Relaxed structures from a DFT study of atomic Cl adsorbed on Al-terminated θ-CuAl2(001) precovered with 4.1 CH3 per nm²

They can include metastable forms and reference structures, such as a clean host or a free molecule. Learned potentials proposed many of the starting structures, and made any amorphous part.

A slab (Al64C6ClCu24H18), relaxed in rev-vdW-DF2 with the first 48 atoms held:
113
Lattice="12.0884 0 0 0 12.0884 0 0 0 22.5" pbc="T T F"
Al 3.979 0.957 6
Al 10.023 0.957 6
Al 0.957 2.065 6
Al 7.001 2.065 6
Al 5.088 3.979 6
Al 11.132 3.979 6
Al 2.065 5.088 6
Al 8.11 5.088 6
Al 3.979 7.001 6
Al 10.023 7.001 6
Al 0.957 8.11 6
Al 7.001 8.11 6
Al 5.088 10.023 6
Al 11.132 10.023 6
Al 2.065 11.132 6
Al 8.11 11.132 6
Cu 0 0 7.218
Cu 6.044 0 7.218
Cu 3.022 3.022 7.218
Cu 9.066 3.022 7.218
Cu 0 6.044 7.218
Cu 6.044 6.044 7.218
Cu 3.022 9.066 7.218
Cu 9.066 9.066 7.218
Al 2.065 0.957 8.435
Al 8.11 0.957 8.435
Al 5.088 2.065 8.435
Al 11.132 2.065 8.435
Al 0.957 3.979 8.435
Al 7.001 3.979 8.435
Al 3.979 5.088 8.435
Al 10.023 5.088 8.435
Al 2.065 7.001 8.435
Al 8.11 7.001 8.435
Al 5.088 8.11 8.435
Al 11.132 8.11 8.435
Al 0.957 10.023 8.435
Al 7.001 10.023 8.435
Al 3.979 11.132 8.435
Al 10.023 11.132 8.435
Cu 0 0 9.653
Cu 6.044 0 9.653
Cu 3.022 3.022 9.653
Cu 9.066 3.022 9.653
Cu 0 6.044 9.653
Cu 6.044 6.044 9.653
Cu 3.022 9.066 9.653
Cu 9.066 9.066 9.653
Al 3.932 0.938 10.727
Al 8.156 5.105 10.729
Al 3.929 6.963 10.693
Al 8.16 11.171 10.692
Al 10.032 0.963 10.789
Al 2.057 5.081 10.787
Al 10.06 7.026 10.803
Al 2.026 11.106 10.805
Al 0.966 2.05 10.875
Al 7.015 2.064 10.88
Al 5.074 3.979 10.88
Al 11.123 3.995 10.875
Al 0.937 8.135 10.907
Al 6.983 8.12 10.877
Al 5.103 10.011 10.878
Al 11.149 10 10.909
Cu 6.076 0.017 12.119
Cu 3.019 3.028 12.139
Cu 9.07 3.017 12.141
Cu 6.013 6.026 12.119
Cu 9.081 9.02 12.12
Cu 3.006 9.112 12.122
Cu 12.069 6.072 12.177
Cu 0.018 12.063 12.179
Al 5.098 2.09 13.045
Al 6.99 3.953 13.047
Al 8.238 6.694 12.952
Al 2.278 6.814 12.998
Al 9.805 11.318 12.999
Al 3.851 11.441 12.953
Al 11.153 2.084 13.054
Al 0.943 3.97 13.06
Al 4.904 7.933 13.092
Al 7.171 10.183 13.079
Al 10.699 7.67 13.492
Al 1.392 10.469 13.497
Al 7.916 1.15 13.58
Al 1.897 1.249 13.611
Al 10.192 4.799 13.609
Al 4.168 4.892 13.581
Cl 6.044 9.063 14.843
C 10.759 8.086 15.432
C 1.339 10.064 15.44
C 7.755 1.34 15.563
C 1.761 1.543 15.587
C 10.319 4.525 15.588
C 4.348 4.68 15.562
H 1.278 8.986 15.638
H 10.818 9.167 15.622
H 7.245 2.257 15.894
H 1.874 2.606 15.852
H 10.274 3.459 15.862
H 4.535 3.643 15.881
H 5.177 5.304 15.935
H 9.812 7.719 15.86
H 2.288 10.432 15.862
H 7.202 0.477 15.97
H 0.792 1.198 15.983
H 8.762 1.329 16.013
H 11.255 4.939 15.994
H 11.587 7.591 15.959
H 0.514 10.566 15.966
H 2.555 0.979 16.103
H 3.423 5.027 16.051
H 9.481 5.039 16.087

A slab (Al64C6ClCu24H18), relaxed in rev-vdW-DF2 with the first 48 atoms held:
113
Lattice="12.0884 0 0 0 12.0884 0 0 0 22.5" pbc="T T F"
Al 3.979 0.957 6
Al 10.023 0.957 6
Al 0.957 2.065 6
Al 7.001 2.065 6
Al 5.088 3.979 6
Al 11.132 3.979 6
Al 2.065 5.088 6
Al 8.11 5.088 6
Al 3.979 7.001 6
Al 10.023 7.001 6
Al 0.957 8.11 6
Al 7.001 8.11 6
Al 5.088 10.023 6
Al 11.132 10.023 6
Al 2.065 11.132 6
Al 8.11 11.132 6
Cu 0 0 7.218
Cu 6.044 0 7.218
Cu 3.022 3.022 7.218
Cu 9.066 3.022 7.218
Cu 0 6.044 7.218
Cu 6.044 6.044 7.218
Cu 3.022 9.066 7.218
Cu 9.066 9.066 7.218
Al 2.065 0.957 8.435
Al 8.11 0.957 8.435
Al 5.088 2.065 8.435
Al 11.132 2.065 8.435
Al 0.957 3.979 8.435
Al 7.001 3.979 8.435
Al 3.979 5.088 8.435
Al 10.023 5.088 8.435
Al 2.065 7.001 8.435
Al 8.11 7.001 8.435
Al 5.088 8.11 8.435
Al 11.132 8.11 8.435
Al 0.957 10.023 8.435
Al 7.001 10.023 8.435
Al 3.979 11.132 8.435
Al 10.023 11.132 8.435
Cu 0 0 9.653
Cu 6.044 0 9.653
Cu 3.022 3.022 9.653
Cu 9.066 3.022 9.653
Cu 0 6.044 9.653
Cu 6.044 6.044 9.653
Cu 3.022 9.066 9.653
Cu 9.066 9.066 9.653
Al 9.965 6.949 10.729
Al 8.173 11.182 10.743
Al 3.958 0.967 10.79
Al 0.981 2.04 10.846
Al 6.977 2.12 10.77
Al 5.046 4.034 10.833
Al 11.143 3.953 10.8
Al 0.954 8.108 10.815
Al 5.111 9.992 10.808
Al 2.077 11.161 10.757
Al 10.068 1.012 10.89
Al 2.086 5.095 10.873
Al 8.054 5.053 10.87
Al 3.963 6.967 10.867
Al 7.043 8.054 10.917
Al 11.104 10.065 10.892
Cu 6.029 0.02 12.089
Cu 3.024 3.019 12.139
Cu 9.044 3.032 12.13
Cu 0.051 6.038 12.136
Cu 3 9.036 12.135
Cu 9.058 9.089 12.114
Cu 12.042 0.067 12.199
Cu 6.067 6.034 12.214
Al 8.235 0.776 12.988
Al 5.301 2.162 12.997
Al 0.754 3.791 13.005
Al 9.877 5.289 12.983
Al 11.07 8.108 13.028
Al 0.917 10.082 13.036
Al 3.809 11.295 12.999
Al 5.146 8.231 13.06
Al 7.013 10.087 13.078
Al 1.94 1.099 13.477
Al 4.417 4.655 13.503
Al 10.882 1.949 13.588
Al 7.27 4.128 13.589
Al 7.991 7.237 13.583
Al 1.592 7.48 13.564
Al 10.127 10.951 13.575
C 3.991 4.828 15.429
C 1.778 7.335 15.535
C 7.808 7.592 15.544
C 10.412 10.552 15.517
Cl 1.938 1.392 15.638
C 10.515 1.943 15.551
C 7.54 4.115 15.569
H 2.911 4.781 15.622
H 10.356 9.476 15.741
H 9.479 1.675 15.803
H 7.919 8.66 15.783
H 10.707 2.961 15.928
H 7.327 3.097 15.936
H 4.452 3.964 15.933
H 8.566 4.374 15.868
H 4.394 5.747 15.877
H 1.352 6.4 15.927
H 6.83 7.26 15.927
H 2.821 7.411 15.873
H 11.387 10.925 15.866
H 1.217 8.175 15.975
H 11.199 1.261 16.074
H 6.849 4.805 16.073
H 8.588 7.038 16.091
H 9.631 11.06 16.107

A slab (Al64C6ClCu24H18), relaxed in rev-vdW-DF2 with the first 48 atoms held:
113
Lattice="12.0884 0 0 0 12.0884 0 0 0 22.5" pbc="T T F"
Al 3.979 0.957 6
Al 10.023 0.957 6
Al 0.957 2.065 6
Al 7.001 2.065 6
Al 5.088 3.979 6
Al 11.132 3.979 6
Al 2.065 5.088 6
Al 8.11 5.088 6
Al 3.979 7.001 6
Al 10.023 7.001 6
Al 0.957 8.11 6
Al 7.001 8.11 6
Al 5.088 10.023 6
Al 11.132 10.023 6
Al 2.065 11.132 6
Al 8.11 11.132 6
Cu 0 0 7.218
Cu 6.044 0 7.218
Cu 3.022 3.022 7.218
Cu 9.066 3.022 7.218
Cu 0 6.044 7.218
Cu 6.044 6.044 7.218
Cu 3.022 9.066 7.218
Cu 9.066 9.066 7.218
Al 2.065 0.957 8.435
Al 8.11 0.957 8.435
Al 5.088 2.065 8.435
Al 11.132 2.065 8.435
Al 0.957 3.979 8.435
Al 7.001 3.979 8.435
Al 3.979 5.088 8.435
Al 10.023 5.088 8.435
Al 2.065 7.001 8.435
Al 8.11 7.001 8.435
Al 5.088 8.11 8.435
Al 11.132 8.11 8.435
Al 0.957 10.023 8.435
Al 7.001 10.023 8.435
Al 3.979 11.132 8.435
Al 10.023 11.132 8.435
Cu 0 0 9.653
Cu 6.044 0 9.653
Cu 3.022 3.022 9.653
Cu 9.066 3.022 9.653
Cu 0 6.044 9.653
Cu 6.044 6.044 9.653
Cu 3.022 9.066 9.653
Cu 9.066 9.066 9.653
Al 3.932 0.938 10.728
Al 8.156 5.105 10.729
Al 3.929 6.963 10.693
Al 8.159 11.17 10.693
Al 10.031 0.963 10.788
Al 2.057 5.081 10.787
Al 10.061 7.026 10.804
Al 2.027 11.106 10.805
Al 0.966 2.05 10.874
Al 7.014 2.065 10.88
Al 5.074 3.979 10.88
Al 11.123 3.994 10.874
Al 0.938 8.134 10.908
Al 6.984 8.121 10.878
Al 5.104 10.011 10.878
Al 11.15 9.999 10.908
Cu 6.075 0.017 12.119
Cu 3.019 3.028 12.139
Cu 9.07 3.016 12.139
Cu 6.013 6.027 12.119
Cu 9.082 9.02 12.122
Cu 3.006 9.113 12.123
Cu 12.069 6.071 12.177
Cu 0.018 12.062 12.177
Al 5.099 2.09 13.045
Al 6.99 3.954 13.045
Al 8.238 6.693 12.954
Al 2.28 6.814 12.998
Al 9.807 11.318 12.999
Al 3.85 11.44 12.954
Al 11.151 2.08 13.056
Al 0.94 3.966 13.057
Al 4.907 7.938 13.088
Al 7.176 10.188 13.084
Al 10.699 7.666 13.495
Al 1.39 10.467 13.495
Al 1.897 1.25 13.61
Al 7.919 1.151 13.58
Al 10.192 4.795 13.61
Al 4.169 4.892 13.581
Cl 6.043 9.065 14.842
C 10.766 8.065 15.438
C 1.323 10.068 15.438
C 7.755 1.354 15.562
C 1.77 1.539 15.587
C 10.317 4.508 15.587
C 4.337 4.682 15.562
H 1.307 8.988 15.638
H 10.782 9.146 15.637
H 7.376 2.335 15.885
H 1.786 2.608 15.851
H 10.304 3.439 15.852
H 4.623 3.668 15.881
H 11.621 7.601 15.95
H 9.842 7.655 15.875
H 2.247 10.479 15.875
H 7.075 0.58 15.958
H 0.847 1.103 15.999
H 8.742 1.198 16.027
H 3.375 4.931 16.038
H 11.238 4.948 16.001
H 5.093 5.386 15.95
H 0.468 10.532 15.951
H 2.624 1.053 16.087
H 9.46 4.991 16.085

A slab (Al64C6ClCu24H18), relaxed in rev-vdW-DF2 with the first 48 atoms held:
113
Lattice="12.0884 0 0 0 12.0884 0 0 0 22.5" pbc="T T F"
Al 3.979 0.957 6
Al 10.023 0.957 6
Al 0.957 2.065 6
Al 7.001 2.065 6
Al 5.088 3.979 6
Al 11.132 3.979 6
Al 2.065 5.088 6
Al 8.11 5.088 6
Al 3.979 7.001 6
Al 10.023 7.001 6
Al 0.957 8.11 6
Al 7.001 8.11 6
Al 5.088 10.023 6
Al 11.132 10.023 6
Al 2.065 11.132 6
Al 8.11 11.132 6
Cu 0 0 7.218
Cu 6.044 0 7.218
Cu 3.022 3.022 7.218
Cu 9.066 3.022 7.218
Cu 0 6.044 7.218
Cu 6.044 6.044 7.218
Cu 3.022 9.066 7.218
Cu 9.066 9.066 7.218
Al 2.065 0.957 8.435
Al 8.11 0.957 8.435
Al 5.088 2.065 8.435
Al 11.132 2.065 8.435
Al 0.957 3.979 8.435
Al 7.001 3.979 8.435
Al 3.979 5.088 8.435
Al 10.023 5.088 8.435
Al 2.065 7.001 8.435
Al 8.11 7.001 8.435
Al 5.088 8.11 8.435
Al 11.132 8.11 8.435
Al 0.957 10.023 8.435
Al 7.001 10.023 8.435
Al 3.979 11.132 8.435
Al 10.023 11.132 8.435
Cu 0 0 9.653
Cu 6.044 0 9.653
Cu 3.022 3.022 9.653
Cu 9.066 3.022 9.653
Cu 0 6.044 9.653
Cu 6.044 6.044 9.653
Cu 3.022 9.066 9.653
Cu 9.066 9.066 9.653
Al 3.932 0.939 10.728
Al 8.156 5.106 10.728
Al 3.929 6.963 10.693
Al 8.159 11.17 10.693
Al 10.031 0.963 10.787
Al 2.057 5.081 10.787
Al 10.061 7.027 10.804
Al 2.027 11.106 10.804
Al 0.966 2.05 10.874
Al 7.014 2.065 10.88
Al 5.074 3.979 10.88
Al 11.123 3.994 10.874
Al 0.938 8.134 10.908
Al 6.984 8.121 10.878
Al 5.104 10.011 10.878
Al 11.15 9.999 10.908
Cu 6.075 0.017 12.12
Cu 3.019 3.028 12.139
Cu 9.07 3.016 12.139
Cu 6.013 6.027 12.12
Cu 9.082 9.02 12.123
Cu 3.006 9.113 12.122
Cu 12.07 6.071 12.177
Cu 0.019 12.062 12.177
Al 5.099 2.09 13.045
Al 6.99 3.954 13.045
Al 8.238 6.693 12.954
Al 2.281 6.814 12.999
Al 9.807 11.319 12.998
Al 3.85 11.44 12.954
Al 11.15 2.079 13.056
Al 0.939 3.965 13.056
Al 4.91 7.941 13.087
Al 7.178 10.192 13.087
Al 10.698 7.665 13.495
Al 1.39 10.467 13.495
Al 1.896 1.249 13.61
Al 7.919 1.152 13.581
Al 10.192 4.795 13.61
Al 4.169 4.892 13.581
Cl 6.044 9.066 14.843
C 10.765 8.065 15.438
C 1.323 10.068 15.438
C 7.753 1.359 15.562
C 1.77 1.539 15.587
C 10.318 4.505 15.587
C 4.335 4.685 15.562
H 1.306 8.987 15.638
H 10.781 9.145 15.638
H 7.425 2.36 15.883
H 1.784 2.607 15.852
H 10.303 3.437 15.852
H 4.668 3.687 15.883
H 9.841 7.655 15.875
H 2.247 10.478 15.875
H 7.03 0.624 15.954
H 0.849 1.099 16.001
H 8.727 1.152 16.034
H 3.359 4.887 16.033
H 11.241 4.943 16
H 5.053 5.425 15.955
H 11.62 7.601 15.95
H 0.468 10.532 15.95
H 2.627 1.056 16.086
H 9.463 4.99 16.087

A slab (Al64C6ClCu24H18), relaxed in rev-vdW-DF2 with the first 48 atoms held:
113
Lattice="12.0884 0 0 0 12.0884 0 0 0 22.5" pbc="T T F"
Al 3.979 0.957 6
Al 10.023 0.957 6
Al 0.957 2.065 6
Al 7.001 2.065 6
Al 5.088 3.979 6
Al 11.132 3.979 6
Al 2.065 5.088 6
Al 8.11 5.088 6
Al 3.979 7.001 6
Al 10.023 7.001 6
Al 0.957 8.11 6
Al 7.001 8.11 6
Al 5.088 10.023 6
Al 11.132 10.023 6
Al 2.065 11.132 6
Al 8.11 11.132 6
Cu 0 0 7.218
Cu 6.044 0 7.218
Cu 3.022 3.022 7.218
Cu 9.066 3.022 7.218
Cu 0 6.044 7.218
Cu 6.044 6.044 7.218
Cu 3.022 9.066 7.218
Cu 9.066 9.066 7.218
Al 2.065 0.957 8.435
Al 8.11 0.957 8.435
Al 5.088 2.065 8.435
Al 11.132 2.065 8.435
Al 0.957 3.979 8.435
Al 7.001 3.979 8.435
Al 3.979 5.088 8.435
Al 10.023 5.088 8.435
Al 2.065 7.001 8.435
Al 8.11 7.001 8.435
Al 5.088 8.11 8.435
Al 11.132 8.11 8.435
Al 0.957 10.023 8.435
Al 7.001 10.023 8.435
Al 3.979 11.132 8.435
Al 10.023 11.132 8.435
Cu 0 0 9.653
Cu 6.044 0 9.653
Cu 3.022 3.022 9.653
Cu 9.066 3.022 9.653
Cu 0 6.044 9.653
Cu 6.044 6.044 9.653
Cu 3.022 9.066 9.653
Cu 9.066 9.066 9.653
Al 3.917 6.954 10.748
Al 9.995 6.983 10.748
Al 2.12 11.187 10.739
Al 7.034 2.025 10.828
Al 0.941 2.085 10.79
Al 5.103 3.938 10.783
Al 11.118 4.001 10.823
Al 8.106 5.093 10.79
Al 11.117 10.03 10.821
Al 4.024 0.996 10.88
Al 10.002 0.965 10.884
Al 2.022 5.043 10.872
Al 0.974 8.083 10.874
Al 7.019 8.097 10.867
Al 5.081 10.04 10.876
Al 8.131 11.173 10.855
Cu 12.021 0.007 12.141
Cu 3.029 3.025 12.134
Cu 9.051 3.037 12.146
Cu 6.059 6.048 12.115
Cu 3.02 9.056 12.105
Cu 9.063 9.073 12.149
Cu 6.016 0.025 12.2
Cu 0.058 6.002 12.169
Al 2.159 0.803 13
Al 11.329 2.297 13.012
Al 6.783 3.897 13
Al 3.836 5.275 12.995
Al 9.819 5.322 13.02
Al 11.153 8.044 13.037
Al 0.994 10.015 13.022
Al 6.924 9.954 13.033
Al 5.045 8.079 13.073
Al 7.652 1.397 13.505
Al 4.026 10.982 13.457
Al 4.806 1.934 13.586
Al 1.195 4.139 13.576
Al 1.949 7.199 13.58
Al 7.881 7.217 13.591
Al 10.468 10.644 13.557
C 8.065 1.212 15.434
C 1.694 7.616 15.52
C 10.263 10.774 15.527
H 9.144 1.206 15.634
C 4.497 1.976 15.558
C 1.328 4.163 15.567
C 7.71 7.352 15.575
Cl 4.349 10.457 15.564
H 1.735 8.696 15.728
H 3.481 1.665 15.841
H 7.615 0.312 15.881
H 7.633 2.093 15.935
H 4.65 3.012 15.905
H 1.362 3.119 15.916
H 0.738 7.223 15.899
H 6.893 8.003 15.919
H 9.216 10.72 15.854
H 10.709 11.694 15.932
H 0.424 4.63 15.992
H 2.207 4.687 15.967
H 7.549 6.344 15.993
H 8.655 7.738 15.992
H 10.801 9.917 15.964
H 5.207 1.323 16.087
H 2.506 7.143 16.096

A slab (Al64C6Cu24H18), relaxed in rev-vdW-DF2 with the first 48 atoms held:
112
Lattice="12.0884 0 0 0 12.0884 0 0 0 22.5" pbc="T T F"
Al 3.979 0.957 6
Al 10.023 0.957 6
Al 0.957 2.065 6
Al 7.001 2.065 6
Al 5.088 3.979 6
Al 11.132 3.979 6
Al 2.065 5.088 6
Al 8.11 5.088 6
Al 3.979 7.001 6
Al 10.023 7.001 6
Al 0.957 8.11 6
Al 7.001 8.11 6
Al 5.088 10.023 6
Al 11.132 10.023 6
Al 2.065 11.132 6
Al 8.11 11.132 6
Cu 0 0 7.218
Cu 6.044 0 7.218
Cu 3.022 3.022 7.218
Cu 9.066 3.022 7.218
Cu 0 6.044 7.218
Cu 6.044 6.044 7.218
Cu 3.022 9.066 7.218
Cu 9.066 9.066 7.218
Al 2.065 0.957 8.435
Al 8.11 0.957 8.435
Al 5.088 2.065 8.435
Al 11.132 2.065 8.435
Al 0.957 3.979 8.435
Al 7.001 3.979 8.435
Al 3.979 5.088 8.435
Al 10.023 5.088 8.435
Al 2.065 7.001 8.435
Al 8.11 7.001 8.435
Al 5.088 8.11 8.435
Al 11.132 8.11 8.435
Al 0.957 10.023 8.435
Al 7.001 10.023 8.435
Al 3.979 11.132 8.435
Al 10.023 11.132 8.435
Cu 0 0 9.653
Cu 6.044 0 9.653
Cu 3.022 3.022 9.653
Cu 9.066 3.022 9.653
Cu 0 6.044 9.653
Cu 6.044 6.044 9.653
Cu 3.022 9.066 9.653
Cu 9.066 9.066 9.653
Al 3.927 0.93 10.734
Al 8.161 5.114 10.734
Al 10.009 0.937 10.774
Al 2.079 5.107 10.773
Al 3.97 7.001 10.773
Al 10.064 7.032 10.813
Al 6.995 8.113 10.823
Al 5.093 10.02 10.823
Al 2.025 11.1 10.813
Al 8.118 11.132 10.772
Al 0.964 2.049 10.866
Al 7.018 2.062 10.873
Al 5.071 3.982 10.873
Al 11.124 3.995 10.866
Al 0.942 8.126 10.91
Al 11.147 10.007 10.909
Cu 6.097 0.014 12.125
Cu 3.019 3.017 12.131
Cu 9.07 3.027 12.13
Cu 5.991 6.03 12.125
Cu 9.079 9.038 12.135
Cu 3.009 9.094 12.135
Cu 12.067 6.073 12.175
Cu 0.021 12.059 12.175
Al 5.103 2.079 13.033
Al 11.146 2.075 13.047
Al 0.942 3.969 13.046
Al 6.986 3.966 13.032
Al 8.198 6.738 12.973
Al 2.31 6.801 13.009
Al 9.778 11.331 13.009
Al 3.891 11.395 12.973
Al 5.112 8.135 13.11
Al 6.979 10 13.111
Al 10.685 7.663 13.505
Al 1.404 10.47 13.505
Al 1.908 1.239 13.596
Al 7.928 1.183 13.589
Al 10.18 4.806 13.596
Al 4.16 4.861 13.588
C 10.789 8.03 15.452
C 1.299 10.101 15.452
C 7.738 1.383 15.569
C 1.788 1.545 15.571
C 10.3 4.5 15.571
C 4.349 4.667 15.569
H 1.32 9.024 15.669
H 10.771 9.107 15.669
H 1.766 2.616 15.826
H 10.296 3.429 15.827
H 7.03 0.627 15.949
H 7.383 2.373 15.891
H 4.764 3.701 15.893
H 9.896 7.577 15.91
H 11.676 7.59 15.93
H 0.411 10.539 15.93
H 2.191 10.556 15.91
H 0.887 1.077 15.997
H 8.713 1.197 16.049
H 3.361 4.79 16.043
H 11.214 4.945 15.993
H 5.004 5.467 15.954
H 2.666 1.098 16.067
H 9.436 4.969 16.071
